Monoclinic LuSc2S4 from first principles

LuSc2S4 was built from Sc3S4 (C2/m; itself a constructed crystal) by replacing 33.3% of the Sc by Lu in an ordered pattern.

r2SCAN: meta-GGA DFT, gave the structure
HSE06: hybrid DFT, relaxed for itself
PBEsol: plane-wave DFT, relaxed for itself
SevenNet-l3i5: machine-learned potential, relaxed for itself

Computing times, on virtual CPUs of a shared Intel Xeon server
Method | k-points | One run
r2SCAN | 10×10×6 | 2 min on 2 CPUs
PBEsol | 10×10×6 | 2.6 min on 1 CPU
r2SCAN+SOC | 10×10×6 | 4 min on 4 CPUs
HSE06 | 8×8×5 | 96 s on 6 CPUs
HSE12s | 8×8×5 | 1.7 min on 6 CPUs
SevenNet-l3i5 | n/a | under 1 s on 1 CPU
One run is the wall time to compute the 7-atom cell from scratch, at fixed geometry with those k-points, plus any analysis of its bands, orbitals and charges, which differs between methods.

The formation energy's elemental references include the S8 molecule. HSE06 tends to make a metal's bands too wide and its moments too large, so a GGA is often nearer to measurement. The density of states is a broadened average over interpolated bands, and can be 20% or more from the value at the Fermi level itself.

{"space_group": "C2/m (No. 12)", "abc_angstrom": [12.497, 3.724, 6.417], "angles": [90, 100.68, 90], "sites": [["S", "4i", 0.1327, 0, 0.3699], ["S", "4i", 0.3716, 0, 0.122], ["Lu", "2a", 0, 0, 0], ["Sc", "4i", 0.2466, 0, 0.7412]]}

Property | r2SCAN | HSE06 | PBEsol | SevenNet-l3i5
Formation energy (eV/atom) | −2.280 | −2.189 | −2.060 | −1.997
Volume per atom (Å³) | 20.96 | 20.95 | 20.14 | 21.31
Bulk modulus (GPa) | n/a | n/a | 68 | 58
Density of states within 0.4 eV of E_F (states/eV per atom) | 0.31 | 0.24 | 0.29 | n/a
Shear modulus (GPa) | n/a | n/a | 49 | 33
Debye temperature from elasticity (K) | n/a | n/a | 392 | 330

It has no band gap in r2SCAN, and the states at the Fermi level are mainly Sc d. It has none in HSE06 or HSE12s either.

At 0 K, r2SCAN finds no imaginary vibration at the zone centre.